Relaxed structures from a DFT study of interstitial H in amorphous InGaZnO4 (cooled at 3 K/ps)

They can include metastable forms and reference structures, such as a clean host or a free molecule. Learned potentials proposed many of the starting structures, and made any amorphous part.

A periodic cell (24 Ga, 1 H, 24 In, 96 O and 24 Zn atoms, charge +1), relaxed in r2SCAN:
169
Lattice="12.8569 0 0 0 12.8569 0 0 0 12.8569" pbc="T T T"
O 3.742 0.017 0.108
Ga 2.268 1.14 0.145
Ga 9.661 7.3 0.099
O 9.858 9.09 0.217
In 8.062 2.973 0.266
Zn 2.418 11.179 0.324
O 0.998 12.615 0.306
Zn 10.177 12.831 0.537
O 10.936 6.136 0.73
O 6.666 9.331 0.665
O 6.422 4.498 0.827
O 3.949 7.275 0.878
Zn 4.469 9.124 0.935
O 8.026 6.87 0.991
In 5.506 0.714 1.055
Zn 12.795 6.761 1.111
O 0.03 8.719 1.105
Ga 4.626 4.141 1.158
O 1.104 5.189 1.201
Zn 0.257 3.458 1.346
Zn 7.456 11.067 1.313
In 11.084 10.146 1.512
O 4.28 2.375 1.621
O 7.243 1.685 1.713
O 1.494 1.945 1.712
O 9.316 3.966 1.741
O 9.242 11.611 1.763
O 11.21 0.758 2.037
O 2.83 10.243 2.02
Ga 6.897 8.159 2.146
O 5.952 11.886 2.188
In 0.296 0.165 2.323
Zn 10.396 2.439 2.378
In 7.738 5.226 2.457
Ga 10.813 5.305 2.45
O 3.802 4.976 2.571
In 1.252 9.113 2.748
O 12.838 11.002 2.746
Ga 1.957 5.407 2.763
O 5.142 8.936 2.806
O 11.795 3.728 2.886
O 12.248 6.385 3.141
In 4.281 7.016 3.124
O 6.372 6.637 3.169
O 8.122 9.007 3.201
In 4.444 10.989 3.228
In 2.947 2.123 3.291
O 2.16 7.196 3.287
Ga 7.385 2.179 3.449
Zn 9.578 12.642 3.398
O 9.446 6.035 3.548
O 10.814 9.432 3.452
O 3.469 0.009 3.617
O 9.154 1.741 3.819
Zn 9.725 7.96 3.81
O 6.981 3.911 3.921
O 1.724 4.01 4.001
O 0.925 0.93 4.316
O 6.357 1.213 4.608
Ga 7.703 10.021 4.629
Zn 12.742 3.812 4.688
In 11.919 10.597 4.729
O 0.531 8.869 4.798
O 8.444 11.709 4.804
O 11.032 12.538 4.78
O 5.911 10.71 4.877
Zn 6.133 5.322 5.018
O 3.779 2.615 5.14
O 4.282 6.022 5.12
In 12.55 6.968 5.08
Zn 3.111 4.432 5.365
O 3.214 10.401 5.407
In 2.433 12.542 5.356
Ga 12.359 0.718 5.491
Zn 9.703 2.515 5.452
Zn 9.463 5.864 5.578
O 11.752 2.481 5.729
O 10.589 7.459 5.665
Ga 5.45 2.303 5.788
O 0.76 11.365 5.777
In 6.702 12.397 5.9
O 0.131 5.238 6.133
O 8.127 9.036 6.119
Ga 1.609 9.657 6.124
O 7.518 6.209 6.199
O 5.24 8.29 6.278
Ga 4.794 10.03 6.277
O 9.47 4.14 6.388
Zn 9.743 12.108 6.426
O 5.857 3.915 6.602
Ga 3.984 6.846 6.79
O 11.014 10.611 6.753
Ga 6.906 7.807 6.935
O 2.466 7.962 6.879
Zn 9.984 8.936 6.884
O 9.568 1.245 7.037
O 5.919 1.091 7.139
O 2.851 0.346 7.232
O 3.032 5.013 7.281
O 12.354 0.324 7.352
In 7.753 4.492 7.527
O 5.368 11.186 7.546
O 8.065 11.89 7.515
O 0.599 9.638 7.75
In 11.275 2.209 7.853
In 1.084 4.815 7.962
Zn 4.559 3.931 8.096
O 5.276 6.471 8.091
Ga 12.36 11.232 8.079
Zn 1.302 0.945 8.185
In 7.897 0.998 8.356
O 0.411 2.777 8.456
Ga 1.659 8.322 8.525
In 4.494 0.361 8.565
O 7.282 8.43 8.642
O 10.138 8.255 8.664
O 7.543 2.946 8.847
In 7.036 10.659 8.925
O 3.804 2.357 9.027
O 8.679 5.658 8.98
O 0.691 6.827 8.96
O 1.01 12.136 9.243
Ga 8.659 7.423 9.371
O 2.856 9.401 9.36
Zn 11.554 7.346 9.459
O 6.362 12.771 9.617
O 10.628 2.984 9.726
O 11.446 11.181 9.684
Ga 5.164 6.335 9.905
Ga 2.287 11.035 9.942
O 5.162 4.475 10.001
O 8.852 0.555 10.223
O 1.527 4.537 10.165
O 3.745 12.11 10.217
Zn 9.811 4.721 10.276
O 11.655 5.554 10.362
Zn 6.803 3.503 10.499
O 5.721 9.982 10.498
O 8.41 10.305 10.553
In 0.104 2.925 10.661
In 3.378 3.445 10.75
Ga 0.544 6.03 10.725
O 3.6 6.995 10.663
Zn 4.119 8.856 10.741
O 11.998 1.083 10.855
Ga 10.224 1.565 10.89
O 11.915 8.479 10.967
In 10.384 9.899 10.995
Ga 7.252 0.456 11.16
O 6.295 7.045 11.153
O 8.94 7.489 11.216
In 12.691 12.053 11.238
O 1.936 2.162 11.543
O 8.3 4.39 11.546
O 1.344 10.551 11.507
Ga 4.953 11.47 11.489
In 7.261 8.907 11.591
O 6.561 2.041 11.815
O 1.305 6.966 12.077
Zn 0.547 8.87 12.057
Zn 7.142 5.816 12.325
O 3.908 10.133 12.286
Ga 3.104 6.409 12.401
O 6.466 12.165 12.383
O 12.126 3.544 12.503
H 11.651 4.392 12.493
O 3.662 4.622 12.476
O 11.188 11.362 12.544
O 9.569 1.601 12.594

A periodic cell (24 Ga, 1 H, 24 In, 96 O and 24 Zn atoms, charge +1), relaxed in HSE06:
169
Lattice="12.8569 0 0 0 12.8569 0 0 0 12.8569" pbc="T T T"
O 3.723 0.05 0.129
Ga 9.661 7.305 0.094
Ga 2.25 1.155 0.156
O 9.888 9.088 0.219
In 8.063 2.969 0.268
Zn 2.439 11.211 0.327
O 0.985 12.634 0.316
O 6.68 9.331 0.647
Zn 10.189 12.845 0.555
O 10.928 6.143 0.734
O 6.419 4.5 0.819
O 3.936 7.286 0.877
Zn 4.46 9.13 0.931
In 5.499 0.722 1.044
O 8.029 6.876 0.977
Zn 12.784 6.767 1.136
O 0.043 8.725 1.117
Ga 4.629 4.142 1.162
O 1.107 5.207 1.222
Zn 7.452 11.076 1.305
Zn 0.262 3.478 1.361
In 11.09 10.151 1.516
O 4.293 2.382 1.647
O 7.225 1.697 1.714
O 1.498 1.948 1.731
O 9.298 3.969 1.739
O 9.242 11.621 1.766
O 11.219 0.776 2.048
O 2.833 10.259 2.029
Ga 6.899 8.168 2.132
O 5.938 11.895 2.167
In 0.29 0.166 2.326
Zn 10.391 2.453 2.399
In 7.724 5.234 2.441
Ga 10.794 5.316 2.448
O 3.815 4.997 2.566
In 1.264 9.122 2.746
O 12.839 11.006 2.741
Ga 1.98 5.415 2.768
O 5.142 8.948 2.795
O 11.785 3.75 2.889
O 12.216 6.403 3.148
O 6.369 6.652 3.138
In 4.288 7.028 3.112
O 8.112 9.019 3.193
In 4.452 10.999 3.221
In 2.961 2.101 3.294
O 2.174 7.208 3.273
Ga 7.379 2.189 3.449
Zn 9.572 12.649 3.406
O 9.425 6.048 3.528
O 10.806 9.461 3.453
O 3.482 0 3.657
O 9.147 1.751 3.822
Zn 9.725 7.976 3.801
O 6.971 3.923 3.896
O 1.728 4.017 3.995
O 0.925 0.903 4.318
O 6.388 1.223 4.637
Ga 7.703 10.038 4.614
Zn 12.743 3.821 4.692
In 11.93 10.601 4.722
O 0.535 8.857 4.79
O 8.43 11.721 4.814
O 11.034 12.53 4.784
O 5.909 10.712 4.874
Zn 6.128 5.308 5.025
O 3.797 2.618 5.119
O 4.286 6.035 5.118
In 12.535 6.969 5.075
Zn 3.122 4.429 5.351
O 3.216 10.394 5.432
In 2.431 12.524 5.371
Ga 12.358 0.711 5.488
Zn 9.71 2.496 5.473
Zn 9.438 5.864 5.55
O 10.585 7.453 5.644
O 11.762 2.472 5.742
Ga 5.45 2.295 5.801
O 0.768 11.346 5.76
In 6.693 12.389 5.915
O 0.117 5.253 6.135
O 8.146 9.046 6.089
Ga 1.608 9.643 6.119
O 7.506 6.211 6.204
O 5.248 8.285 6.321
Ga 4.8 10.021 6.276
O 9.434 4.143 6.355
Zn 9.741 12.095 6.428
O 5.864 3.906 6.604
Ga 3.98 6.841 6.792
O 11.024 10.607 6.751
Ga 6.942 7.832 6.898
O 2.473 7.966 6.89
Zn 10.007 8.924 6.877
O 5.91 1.075 7.143
O 9.584 1.237 7.06
O 2.861 0.349 7.232
O 12.369 0.308 7.346
O 2.999 4.994 7.258
In 7.757 4.486 7.522
O 5.395 11.17 7.535
O 8.06 11.896 7.522
O 0.598 9.635 7.742
In 11.296 2.171 7.865
In 1.072 4.81 7.953
Zn 4.559 3.986 8.106
O 5.207 6.397 8.114
Ga 12.357 11.217 8.088
Zn 1.305 0.925 8.186
In 7.901 0.991 8.359
O 0.408 2.773 8.46
Ga 1.646 8.318 8.522
In 4.492 0.389 8.577
O 10.129 8.197 8.634
O 7.285 8.419 8.615
O 7.534 2.933 8.826
In 7.039 10.649 8.916
O 3.823 2.376 9.037
O 8.656 5.642 8.987
O 0.692 6.817 8.96
O 1.008 12.123 9.252
Ga 8.649 7.409 9.367
O 2.818 9.392 9.39
Zn 11.547 7.348 9.484
O 6.359 12.766 9.615
O 10.633 2.966 9.713
O 11.443 11.185 9.691
Ga 5.154 6.319 9.927
O 5.162 4.467 10.045
Ga 2.284 11.036 9.964
O 8.846 0.561 10.224
O 1.519 4.524 10.153
O 3.756 12.1 10.205
Zn 9.815 4.708 10.264
O 11.651 5.563 10.384
Zn 6.815 3.49 10.491
O 5.73 9.963 10.481
O 8.412 10.275 10.536
In 0.121 2.902 10.662
Ga 0.547 6.014 10.718
O 3.612 6.991 10.698
Zn 4.108 8.855 10.741
O 11.998 1.076 10.85
In 3.374 3.451 10.752
Ga 10.225 1.562 10.887
O 11.916 8.522 10.951
In 10.381 9.918 11.013
O 6.319 7.039 11.131
Ga 7.246 0.461 11.152
O 8.947 7.497 11.21
In 12.684 12.049 11.243
O 1.944 2.166 11.544
O 8.306 4.371 11.547
O 1.342 10.569 11.531
Ga 4.979 11.45 11.452
In 7.261 8.894 11.58
O 6.571 2.038 11.819
O 1.295 6.955 12.067
Zn 0.541 8.867 12.062
Zn 7.16 5.809 12.315
O 3.922 10.151 12.279
Ga 3.087 6.401 12.419
O 6.454 12.172 12.367
O 12.163 3.543 12.493
H 11.666 4.372 12.472
O 3.642 4.614 12.49
O 9.569 1.602 12.586
O 11.188 11.368 12.551

A periodic cell (24 Ga, 1 H, 24 In, 96 O and 24 Zn atoms, charge -1), relaxed in r2SCAN:
169
Lattice="12.8569 0 0 0 12.8569 0 0 0 12.8569" pbc="T T T"
O 9.983 8.903 0.147
In 7.816 2.787 0.243
O 3.851 12.671 0.172
Ga 2.489 1.21 0.297
Zn 2.399 11.167 0.469
O 1.139 12.724 0.466
Zn 10.167 12.79 0.532
O 6.653 9.211 0.642
O 6.371 4.408 0.802
Zn 0.034 6.851 0.804
O 8.112 6.732 0.896
O 3.937 7.101 0.869
Ga 4.606 4.036 1.043
Zn 4.408 8.985 0.971
O 11.069 6.371 1.146
O 0.159 8.761 1.053
Zn 0.227 3.714 1.151
Zn 7.463 11.005 1.191
O 3.991 2.234 1.323
O 1.116 5.396 1.48
In 11.067 10.031 1.473
O 1.366 2.192 1.636
O 9.109 3.72 1.626
In 5.199 0.463 1.69
O 6.94 1.602 1.781
O 9.255 11.535 1.756
O 11.183 0.834 2
Ga 6.891 8.057 2.107
O 2.825 10.16 2.091
In 0.283 0.292 2.338
Zn 10.42 2.549 2.333
O 6.031 11.567 2.344
In 7.891 5.173 2.414
O 3.897 4.618 2.629
O 12.748 11.048 2.674
Ga 11.118 5.596 2.792
O 5.116 8.719 2.795
In 1.191 9.142 2.823
O 11.807 3.864 2.91
In 4.262 6.732 3.031
In 2.779 2.808 3.086
O 6.414 6.495 3.085
O 8.124 8.934 3.129
Ga 1.336 5.814 3.214
Zn 9.593 12.658 3.333
Ga 7.412 2.183 3.433
O 2.278 7.361 3.439
O 10.874 9.284 3.441
In 4.434 10.722 3.369
O 3.697 12.819 3.351
O 9.544 5.997 3.68
O 9.164 1.719 3.786
O 12.511 6.432 3.762
O 7.128 3.907 3.95
Zn 9.643 7.982 4.058
O 0.956 1.268 4.208
O 1.657 4.267 4.209
Ga 7.687 10.036 4.488
O 6.328 1.2 4.56
In 11.852 10.633 4.629
O 8.431 11.713 4.728
Zn 12.685 3.78 4.831
O 11.028 12.573 4.756
Zn 6.198 5.285 4.959
O 0.573 9.058 4.961
O 5.935 10.548 4.979
In 2.68 0.262 5.102
O 3.647 2.477 5.072
O 4.32 5.92 5.126
O 3.326 10.557 5.309
O 0.821 11.833 5.289
Zn 9.716 2.398 5.449
Ga 12.493 0.617 5.478
Zn 3.091 4.405 5.551
O 11.756 2.361 5.747
Zn 9.652 5.729 5.693
Ga 5.391 2.25 5.751
In 12.671 7.121 5.786
O 10.625 7.416 5.849
O 8.384 8.957 5.849
In 6.637 12.313 5.832
Ga 1.62 10.302 5.912
O 7.646 6.122 6.148
O 5.495 8.154 6.12
O 12.835 5.089 6.321
Ga 4.649 9.766 6.409
Zn 9.722 12.103 6.37
O 5.802 3.861 6.528
O 9.564 3.999 6.499
Ga 7.17 7.821 6.737
O 11.094 10.65 6.729
Ga 4.198 6.816 6.793
Zn 10.055 9 6.949
O 5.81 0.964 7.049
O 3.163 8.391 7.023
O 2.807 0.234 7.148
O 9.582 1.175 7.064
O 12.381 0.285 7.373
O 2.969 5.108 7.358
O 8.01 11.808 7.426
In 7.759 4.483 7.529
O 0.949 10.216 7.619
O 5.251 11.002 7.61
In 11.223 2.329 7.847
O 0.557 7.336 7.857
Zn 4.545 3.957 8.076
O 5.392 6.286 8.103
Ga 12.327 11.374 8.131
Zn 1.335 0.94 8.159
In 0.952 4.931 8.159
Ga 1.783 8.631 8.217
In 7.874 0.908 8.322
In 4.461 0.237 8.542
O 0.383 2.678 8.527
O 7.431 8.436 8.453
O 7.431 2.864 8.691
O 10.264 8.312 8.707
O 3.831 2.277 8.907
In 6.966 10.618 8.922
O 8.764 5.636 8.966
Zn 11.889 7.438 9.246
Ga 8.756 7.418 9.295
O 1.014 12.344 9.481
O 6.366 12.707 9.55
O 12.255 5.565 9.595
O 10.519 3.011 9.748
O 2.499 9.344 9.7
O 11.501 11.11 9.728
Ga 5.2 6.257 9.916
O 5.167 4.395 9.995
O 1.736 4.452 10.14
Ga 2.223 11.114 10.103
O 8.825 0.53 10.181
O 3.785 12.039 10.264
Zn 6.781 3.341 10.4
Zn 9.751 4.74 10.445
O 5.659 9.914 10.502
O 8.381 10.367 10.521
In 0.33 2.637 10.675
In 3.47 3.313 10.692
O 3.647 6.95 10.653
Zn 4.068 8.828 10.732
Ga 10.115 1.611 10.903
O 11.978 8.385 10.909
In 10.343 9.733 10.937
O 11.884 1.113 11.125
Ga 0.417 5.439 11.113
O 6.351 6.964 11.125
O 8.919 7.717 11.094
Ga 7.232 0.3 11.16
In 12.628 12.072 11.343
O 2.148 1.935 11.51
O 8.141 4.224 11.501
In 7.227 8.9 11.548
O 6.477 1.903 11.672
H 10.328 5.789 11.696
O 1.299 10.651 11.684
Ga 4.888 11.441 11.681
Zn 0.622 8.863 11.914
O 1.268 6.819 12.007
O 12.636 4.032 12.14
Zn 7.124 5.704 12.313
Ga 3.091 6.321 12.335
O 3.857 10.013 12.343
O 3.582 4.53 12.437
O 6.551 11.969 12.393
O 9.412 1.492 12.589
O 11.139 11.302 12.556
Ga 9.761 7.079 12.791

A periodic cell (24 Ga, 1 H, 24 In, 96 O and 24 Zn atoms, charge -1), relaxed in HSE06:
169
Lattice="12.8569 0 0 0 12.8569 0 0 0 12.8569" pbc="T T T"
O 10.042 8.89 0.131
In 7.813 2.773 0.24
O 3.896 12.688 0.197
Ga 2.522 1.223 0.338
Zn 2.413 11.191 0.488
O 1.196 12.747 0.537
Zn 10.19 12.807 0.538
O 6.671 9.205 0.636
O 6.374 4.404 0.785
Zn 0.039 6.852 0.798
O 8.132 6.72 0.875
O 3.919 7.114 0.871
Ga 4.616 4.044 1.044
Zn 4.382 8.995 0.976
O 11.08 6.34 1.127
O 0.175 8.759 1.056
Zn 0.235 3.718 1.155
Zn 7.46 11.022 1.184
O 4 2.244 1.359
O 1.102 5.4 1.501
In 11.079 10.05 1.455
In 5.198 0.471 1.75
O 1.383 2.22 1.665
O 9.058 3.683 1.663
O 9.265 11.547 1.746
O 6.932 1.605 1.787
O 11.201 0.848 2.006
Ga 6.868 8.083 2.118
O 2.833 10.167 2.108
O 6.024 11.562 2.346
In 0.286 0.301 2.35
Zn 10.415 2.554 2.364
In 7.873 5.188 2.387
O 3.9 4.643 2.617
O 12.753 11.05 2.667
Ga 11.119 5.603 2.788
O 5.106 8.732 2.798
In 1.199 9.152 2.816
O 11.791 3.873 2.933
O 6.393 6.508 3.042
In 4.25 6.746 3.022
In 2.784 2.863 3.084
Ga 1.32 5.828 3.228
O 8.097 8.941 3.155
Zn 9.589 12.659 3.334
Ga 7.435 2.223 3.418
O 2.271 7.368 3.421
O 10.865 9.315 3.412
In 4.44 10.72 3.389
O 3.735 12.8 3.402
O 9.531 6.022 3.633
O 9.167 1.72 3.808
O 12.499 6.431 3.78
O 7.101 3.938 3.916
Zn 9.651 8 4.015
O 0.943 1.25 4.216
O 1.652 4.285 4.217
Ga 7.673 10.033 4.521
O 6.358 1.24 4.557
In 11.859 10.631 4.607
O 8.431 11.708 4.729
O 11.033 12.56 4.756
Zn 12.675 3.788 4.855
O 0.564 9.057 4.942
O 3.645 2.486 5.046
Zn 6.181 5.286 4.961
O 5.933 10.58 5.007
In 2.669 0.276 5.1
O 4.308 5.944 5.128
O 3.323 10.534 5.312
O 0.823 11.825 5.285
Ga 12.489 0.603 5.476
Zn 9.737 2.384 5.485
Zn 3.092 4.419 5.554
Zn 9.585 5.755 5.637
Ga 5.381 2.252 5.741
O 11.774 2.35 5.795
In 12.646 7.116 5.8
O 10.61 7.42 5.812
In 6.658 12.353 5.797
O 8.355 8.963 5.878
Ga 1.615 10.29 5.894
O 5.479 8.178 6.132
O 7.605 6.134 6.157
O 12.851 5.097 6.336
O 9.492 4.027 6.419
Ga 4.638 9.784 6.432
Zn 9.709 12.083 6.365
O 5.784 3.858 6.523
O 11.083 10.627 6.702
Ga 4.19 6.837 6.793
Ga 7.142 7.825 6.758
Zn 10.04 8.974 6.944
O 5.784 0.946 7.019
O 3.151 8.395 7.042
O 2.823 0.252 7.133
O 9.602 1.153 7.089
O 12.39 0.253 7.373
O 2.955 5.081 7.367
O 7.981 11.819 7.416
In 7.759 4.471 7.511
O 0.945 10.223 7.6
O 5.219 10.98 7.666
O 0.538 7.368 7.837
In 11.276 2.21 7.894
Zn 4.537 3.947 8.082
O 5.361 6.308 8.108
Ga 12.304 11.331 8.089
Zn 1.353 0.901 8.171
In 0.956 4.9 8.163
Ga 1.768 8.647 8.221
In 7.886 0.898 8.331
In 4.474 0.225 8.537
O 7.421 8.433 8.467
O 0.401 2.635 8.566
O 7.416 2.848 8.657
O 10.249 8.261 8.69
O 3.861 2.257 8.934
In 6.952 10.617 8.927
O 8.724 5.625 8.966
Zn 11.894 7.427 9.244
Ga 8.736 7.404 9.304
O 1.026 12.333 9.501
O 6.377 12.71 9.539
O 12.305 5.563 9.586
O 10.5 2.981 9.715
O 2.465 9.352 9.716
O 11.468 11.105 9.682
Ga 5.198 6.257 9.917
O 5.172 4.397 9.993
O 1.755 4.419 10.138
Ga 2.236 11.123 10.144
O 8.828 0.529 10.187
O 3.8 12.04 10.274
Zn 6.793 3.331 10.379
Zn 9.736 4.718 10.42
O 5.664 9.911 10.515
O 8.382 10.339 10.502
In 0.382 2.595 10.706
In 3.492 3.307 10.697
O 3.664 6.962 10.671
Zn 4.059 8.849 10.719
Ga 10.119 1.612 10.904
O 12.003 8.441 10.862
In 10.332 9.714 10.924
O 11.893 1.101 11.103
Ga 0.444 5.406 11.108
O 6.369 6.955 11.106
O 8.923 7.721 11.097
Ga 7.233 0.299 11.151
In 12.584 12.04 11.269
O 2.191 1.941 11.547
O 8.148 4.2 11.497
In 7.22 8.89 11.541
O 6.495 1.9 11.662
H 10.349 5.796 11.662
O 1.282 10.685 11.706
Ga 4.894 11.453 11.702
Zn 0.619 8.878 11.922
O 1.268 6.794 12.004
O 12.661 4.003 12.13
Zn 7.148 5.696 12.295
Ga 3.096 6.321 12.336
O 3.851 10.032 12.343
O 3.599 4.534 12.435
O 6.575 11.954 12.369
O 11.142 11.311 12.54
O 9.428 1.505 12.586
Ga 9.77 7.074 12.791

A periodic cell (24 Ga, 24 In, 96 O and 24 Zn atoms), relaxed in r2SCAN:
168
Lattice="12.8569 0 0 0 12.8569 0 0 0 12.8569" pbc="T T T"
O 3.879 12.681 0.142
In 7.835 2.801 0.244
Ga 9.639 7.297 0.166
O 9.843 9.088 0.167
Ga 2.512 1.221 0.277
O 1.168 12.716 0.445
Zn 2.452 11.171 0.453
Zn 10.182 12.81 0.562
O 6.665 9.195 0.664
O 6.395 4.426 0.761
Zn 12.851 6.868 0.758
O 3.93 7.116 0.854
Ga 4.625 4.048 1.018
O 10.988 6.333 0.99
O 8.038 6.776 1.003
O 0.091 8.769 1.042
Zn 4.435 8.99 0.96
Zn 0.222 3.696 1.119
Zn 7.482 10.996 1.194
O 4.001 2.246 1.293
O 1.043 5.412 1.45
In 11.078 10.115 1.485
O 1.374 2.192 1.614
O 9.113 3.753 1.627
In 5.204 0.474 1.68
O 6.939 1.622 1.78
O 9.266 11.557 1.778
O 11.203 0.852 2.003
O 2.821 10.155 2.076
Ga 6.85 8.059 2.173
In 0.304 0.302 2.315
Zn 10.398 2.544 2.347
O 6.024 11.566 2.311
In 7.824 5.142 2.437
O 3.892 4.62 2.596
Ga 11.061 5.58 2.701
O 12.751 11.063 2.672
O 5.092 8.718 2.807
In 1.169 9.154 2.795
O 11.787 3.874 2.869
In 4.198 6.735 3.005
In 2.784 2.815 3.066
O 6.346 6.47 3.11
Ga 1.258 5.823 3.187
O 8.094 8.906 3.214
In 4.433 10.737 3.349
O 3.681 12.831 3.304
O 2.218 7.359 3.403
O 10.871 9.3 3.421
Zn 9.573 12.651 3.37
Ga 7.386 2.158 3.455
O 9.516 6.016 3.616
O 12.425 6.451 3.7
O 9.146 1.713 3.791
O 7.053 3.878 3.969
Zn 9.663 7.985 4.037
O 0.973 1.256 4.185
O 1.624 4.276 4.168
O 6.29 1.163 4.566
Ga 7.68 10.018 4.572
In 11.851 10.622 4.644
Zn 12.653 3.793 4.806
O 8.431 11.704 4.77
O 11.031 12.558 4.764
Zn 6.14 5.345 4.905
O 0.558 9.051 4.951
O 5.922 10.58 4.974
In 2.689 0.237 5.076
O 3.636 2.495 5.06
O 4.262 5.945 5.112
O 3.326 10.591 5.292
O 0.829 11.816 5.28
Ga 12.518 0.6 5.437
Zn 9.719 2.399 5.458
Zn 3.041 4.425 5.525
Zn 9.585 5.76 5.647
Ga 5.374 2.249 5.74
O 11.764 2.347 5.724
In 12.623 7.134 5.755
O 10.572 7.445 5.838
Ga 1.631 10.275 5.901
In 6.647 12.315 5.888
O 8.32 9.014 5.998
O 7.579 6.162 6.085
O 5.483 8.19 6.147
O 12.815 5.113 6.284
O 9.446 4.026 6.397
Ga 4.658 9.812 6.387
Zn 9.725 12.073 6.387
O 5.742 3.858 6.551
Ga 4.168 6.857 6.764
Ga 7.128 7.805 6.832
O 11.104 10.633 6.757
O 3.112 8.417 6.967
Zn 10.023 8.995 7.015
O 2.88 0.238 7.118
O 5.9 1.037 7.099
O 9.599 1.153 7.058
O 2.924 5.114 7.343
O 12.447 0.277 7.352
In 7.639 4.481 7.404
O 8.033 11.81 7.476
O 0.968 10.23 7.617
O 5.289 11.038 7.598
In 11.331 2.148 7.826
O 0.515 7.357 7.852
Zn 4.428 3.95 8.051
In 0.911 4.955 8.141
O 5.375 6.322 8.066
Ga 12.366 11.376 8.124
Zn 1.453 0.963 8.177
Ga 1.772 8.627 8.209
In 7.909 0.937 8.346
In 4.511 0.228 8.539
O 0.437 2.67 8.515
O 7.424 8.375 8.563
O 7.703 2.961 8.805
O 8.69 5.661 8.817
O 10.249 8.321 8.794
O 3.801 2.255 8.91
In 7.004 10.594 8.937
Zn 11.891 7.452 9.284
Ga 8.785 7.378 9.401
O 1.074 12.37 9.485
O 12.253 5.582 9.604
O 6.407 12.716 9.565
O 10.616 2.855 9.701
O 2.536 9.341 9.668
O 11.566 11.17 9.742
Zn 9.354 4.27 9.928
O 5.149 4.398 9.936
Ga 5.201 6.268 9.878
O 1.738 4.471 10.119
Ga 2.265 11.109 10.078
O 8.869 0.453 10.188
O 3.832 12.022 10.248
Zn 6.695 3.331 10.407
O 5.714 9.909 10.516
O 8.443 10.181 10.511
O 3.656 6.962 10.623
In 0.314 2.67 10.657
In 3.448 3.323 10.684
Zn 4.102 8.838 10.714
Ga 10.169 1.505 10.924
O 11.951 8.379 10.98
In 10.433 9.832 10.951
Ga 0.44 5.457 11.102
O 6.338 6.957 11.116
Ga 7.269 0.309 11.178
O 11.938 1.123 11.224
O 8.948 7.331 11.26
In 12.734 12.11 11.385
O 2.131 1.952 11.502
O 8.179 4.219 11.466
In 7.255 8.833 11.579
O 6.494 1.906 11.675
O 1.349 10.633 11.667
Ga 4.934 11.438 11.672
Zn 0.653 8.866 11.909
O 1.284 6.846 11.991
O 12.619 4.064 12.12
Zn 7.226 5.732 12.271
Ga 3.111 6.34 12.306
O 3.896 10.016 12.33
O 3.601 4.548 12.411
O 6.604 11.952 12.383
O 11.183 11.344 12.545
O 9.388 1.469 12.577
